Relaxed structures: Fm-3m Cu(100) on I41md NbP(103)

12 cells of Cu(100) on 3 of NbP(103), with [051] along [3-3-1]; the film is strained by +0.1% and −0.9% in the plane and +0.6% along its normal. The learned potential PET-MAD placed the film on the substrate, for up to three pairs of terminations. DFT then relaxed up to 6 Å on each side of the interface, with the rest of the substrate held and the rest of the film rigid, and the same atoms of each slab alone.

The interface (Cu84Nb30P30), relaxed in r2SCAN+rVV10:
144
Lattice="-5.0015 -7.5827 0 5.0015 -7.5827 0 0 0 38.4" pbc="T T F"
P 0.002 -14.83 7.669
P -1.665 -7.247 7.669
P 1.669 -7.247 7.669
Nb -3.333 -5.372 7.757
Nb 0.001 -5.372 7.757
Nb 3.336 -5.372 7.757
Nb -1.666 -9.62 8.163
Nb 1.669 -9.62 8.163
Nb 0.002 -2.038 8.163
P 0.002 -11.35 8.531
P -1.666 -3.767 8.531
P 1.669 -3.767 8.531
Nb -3.334 -7.454 9.763
Nb 0.001 -7.454 9.763
Nb 3.335 -7.454 9.763
Nb -1.666 -11.821 10.461
Nb 1.668 -11.821 10.461
P -1.669 -9.255 10.527
P 1.666 -9.255 10.527
Nb 0.001 -4.239 10.461
P -0.001 -1.672 10.527
P -0.001 -13.643 11.107
P -1.668 -6.06 11.107
P 1.666 -6.06 11.107
Nb -3.334 -9.668 12.363
Nb 0 -9.668 12.363
Nb 3.334 -9.668 12.363
P -1.667 -11.476 12.994
P 1.667 -11.476 12.994
Nb -3.334 -6.426 12.989
Nb 0 -6.426 12.989
Nb 3.334 -6.426 12.989
P 0 -3.894 12.994
P -1.667 -8.233 13.628
P 1.665 -8.231 13.622
P 0.002 -0.648 13.622
Nb -0.005 -11.88 14.874
Nb -1.666 -4.303 14.866
Nb 1.673 -4.296 14.874
Nb -3.328 -8.636 15.514
Nb -0.005 -8.636 15.514
Nb 3.335 -8.632 15.499
P -3.346 -6.116 15.49
P 0.014 -6.116 15.491
P 3.334 -6.112 15.507
P -1.667 -10.444 16.13
P 1.665 -10.429 16.073
P 0.003 -2.847 16.076
Nb -1.666 -6.55 17.339
Nb -0.001 -14.114 17.377
Nb 1.671 -6.534 17.379
Nb 0.044 -10.823 17.945
Nb -1.669 -3.25 17.904
Nb 1.627 -3.238 17.946
P -3.335 -8.3 18.073
P 0.003 -8.305 18.08
P 3.345 -8.31 18.054
P 1.69 -12.594 18.42
P -0.021 -5.011 18.425
P -1.669 -12.594 18.613
Cu 1.983 -8.986 19.829
Cu -0.424 -1.438 19.9
Cu -2.991 -6.631 20.026
Cu -0.401 -6.625 20.034
Cu -0.476 -14.075 20.199
Cu -2.949 -9.158 20.16
Cu -0.475 -9.157 20.155
Cu 2.079 -6.477 20.205
Cu 1.992 -11.473 20.298
Cu -0.378 -3.912 20.309
Cu -0.493 -11.61 20.433
Cu 2.101 -4.027 20.436
Cu -4.218 -7.807 21.912
Cu -1.702 -7.775 21.905
Cu 0.816 -7.809 21.909
Cu 3.297 -7.837 21.915
Cu -1.7 -5.301 21.907
Cu -1.7 -2.673 21.917
Cu 0.834 -12.906 22.017
Cu 0.809 -10.261 21.999
Cu 0.774 -5.325 22.028
Cu 0.794 -2.681 22.007
Cu -1.7 -10.253 22.067
Cu 3.305 -5.344 22.116
Cu 2.071 -11.587 23.721
Cu -2.938 -6.545 23.748
Cu -0.462 -6.547 23.749
Cu -0.469 -4.005 23.723
Cu -0.434 -14.159 23.777
Cu -0.43 -11.587 23.751
Cu 2.057 -9.063 23.754
Cu -2.957 -9.027 23.771
Cu -0.443 -9.028 23.77
Cu 2.038 -6.578 23.778
Cu 2.035 -4.004 23.753
Cu -0.456 -1.479 23.755
Cu 0.801 -12.857 25.533
Cu -1.699 -10.33 25.533
Cu 0.801 -10.33 25.533
Cu -4.2 -7.802 25.533
Cu -1.699 -7.802 25.533
Cu 0.801 -7.802 25.533
Cu 3.302 -7.802 25.533
Cu -1.699 -5.274 25.533
Cu 0.801 -5.274 25.533
Cu 3.302 -5.274 25.533
Cu -1.699 -2.747 25.533
Cu 0.801 -2.747 25.533
Cu -0.448 -14.12 27.297
Cu -0.448 -11.593 27.297
Cu 2.052 -11.593 27.297
Cu -2.949 -9.065 27.297
Cu -0.448 -9.065 27.297
Cu 2.052 -9.065 27.297
Cu -2.949 -6.537 27.297
Cu -0.448 -6.537 27.297
Cu 2.052 -6.537 27.297
Cu -0.448 -4.01 27.297
Cu 2.052 -4.01 27.297
Cu -0.448 -1.482 27.297
Cu 0.801 -12.859 29.083
Cu -1.7 -10.331 29.083
Cu 0.801 -10.331 29.083
Cu -4.201 -7.804 29.083
Cu -1.7 -7.804 29.083
Cu 0.801 -7.804 29.083
Cu 3.301 -7.804 29.083
Cu -1.7 -5.276 29.083
Cu 0.801 -5.276 29.083
Cu 3.301 -5.276 29.083
Cu -1.7 -2.748 29.083
Cu 0.801 -2.748 29.083
Cu -0.449 -14.122 30.811
Cu -0.449 -11.595 30.811
Cu 2.052 -11.595 30.811
Cu -2.949 -9.067 30.811
Cu -0.449 -9.067 30.811
Cu 2.052 -9.067 30.811
Cu -2.95 -6.54 30.811
Cu -0.449 -6.54 30.811
Cu 2.052 -6.54 30.811
Cu -0.449 -4.012 30.811
Cu 2.052 -4.012 30.811
Cu -0.449 -1.485 30.811

The strained slab of Fm-3m Cu(100) alone (Cu84), relaxed in r2SCAN+rVV10:
84
Lattice="-5.0015 -7.5827 0 5.0015 -7.5827 0 0 0 24" pbc="T T F"
Cu -0.445 -14.166 6.702
Cu -0.445 -11.638 6.702
Cu 2.056 -11.641 6.702
Cu -2.945 -9.114 6.701
Cu -0.444 -9.111 6.702
Cu 2.056 -9.114 6.702
Cu -2.946 -6.586 6.702
Cu -0.445 -6.583 6.702
Cu 2.055 -6.586 6.702
Cu -0.445 -4.056 6.702
Cu 2.056 -4.06 6.701
Cu -0.445 -1.528 6.701
Cu 0.805 -12.904 8.438
Cu -1.695 -10.376 8.438
Cu 0.806 -10.376 8.439
Cu -4.196 -7.849 8.438
Cu -1.695 -7.848 8.438
Cu 0.805 -7.848 8.439
Cu 3.306 -7.848 8.438
Cu -1.695 -5.321 8.438
Cu 0.805 -5.321 8.439
Cu 3.306 -5.321 8.439
Cu -1.695 -2.793 8.438
Cu 0.806 -2.793 8.438
Cu -0.445 -14.167 10.218
Cu -0.445 -11.64 10.218
Cu 2.056 -11.64 10.218
Cu -2.946 -9.112 10.218
Cu -0.445 -9.112 10.218
Cu 2.056 -9.112 10.218
Cu -2.946 -6.585 10.218
Cu -0.445 -6.584 10.218
Cu 2.056 -6.585 10.218
Cu -0.445 -4.057 10.218
Cu 2.056 -4.057 10.218
Cu -0.445 -1.529 10.218
Cu 0.806 -12.903 12.001
Cu -1.695 -10.376 12.001
Cu 0.806 -10.376 12.001
Cu -4.196 -7.848 12.001
Cu -1.695 -7.848 12.001
Cu 0.806 -7.848 12.001
Cu 3.306 -7.848 12.001
Cu -1.695 -5.321 12.001
Cu 0.806 -5.321 12.001
Cu 3.307 -5.321 12.001
Cu -1.695 -2.793 12.001
Cu 0.806 -2.793 12.001
Cu -0.444 -14.166 13.765
Cu -0.444 -11.639 13.765
Cu 2.057 -11.639 13.765
Cu -2.945 -9.111 13.765
Cu -0.444 -9.111 13.765
Cu 2.057 -9.111 13.765
Cu -2.945 -6.584 13.765
Cu -0.444 -6.584 13.765
Cu 2.057 -6.584 13.765
Cu -0.444 -4.056 13.765
Cu 2.057 -4.056 13.765
Cu -0.444 -1.528 13.765
Cu 0.805 -12.905 15.551
Cu -1.696 -10.377 15.551
Cu 0.805 -10.377 15.551
Cu -4.196 -7.85 15.551
Cu -1.696 -7.85 15.551
Cu 0.805 -7.85 15.551
Cu 3.306 -7.85 15.551
Cu -1.696 -5.322 15.551
Cu 0.805 -5.322 15.551
Cu 3.306 -5.322 15.551
Cu -1.696 -2.795 15.551
Cu 0.805 -2.795 15.551
Cu -0.444 -14.168 17.278
Cu -0.444 -11.641 17.278
Cu 2.056 -11.641 17.278
Cu -2.945 -9.113 17.278
Cu -0.444 -9.113 17.278
Cu 2.056 -9.113 17.278
Cu -2.945 -6.586 17.278
Cu -0.444 -6.586 17.278
Cu 2.056 -6.586 17.278
Cu -0.444 -4.058 17.278
Cu 2.056 -4.058 17.278
Cu -0.444 -1.531 17.278
